Relaxed surfaces of Ta3Te2 (I4/mmm)

Miller indices refer to the conventional cell with roughly a = 3.5 Å, c = 19.0 Å. A slab's termination, or an adsorbate's site, needn't be the most stable one. Unless it was free, the lattice is the bulk crystal's, which may come from another functional.

A (001) slab (6 Ta and 4 Te atoms), relaxed in r2SCAN+rVV10:
10
Lattice="3.4751 0 0 0 3.4751 0 0 0 30.1593" pbc="T T F"
Te 0 0 7.441
Ta 1.738 1.738 8.965
Ta 0 0 10.447
Ta 1.738 1.738 11.935
Te 0 0 13.454
Te 1.738 1.738 16.705
Ta 0 0 18.224
Ta 1.738 1.738 19.712
Ta 0 0 21.195
Te 1.738 1.738 22.719
